Relaxed structures from a DFT study of the gas-phase silylation NiCl2 + Si2H6 → Ni(SiH3)Cl + SiH3Cl

They can include metastable forms and fragments. Learned potentials proposed many of the starting structures.

A free molecule (1 Cl, 3 H, 1 Ni and 1 Si atoms, triplet), relaxed in ωB97X-D3(BJ):
6
pbc="F F F"
Ni -0.146 -1.446 0.607
Cl 0.111 -2.015 2.629
Si -0.014 0.529 -0.611
H -0.171 0.297 -2.077
H -1.087 1.46 -0.168
H 1.307 1.174 -0.38

A free molecule (1 Cl, 3 H, 1 Ni and 1 Si atoms, singlet), relaxed in ωB97X-D3(BJ):
6
pbc="F F F"
Ni 0.328 -1.684 0.308
Cl -0.835 -1.263 1.955
Si 0.131 0.399 -0.405
H -1.272 0.754 -0.723
H 0.72 1.377 0.539
H 0.929 0.418 -1.674
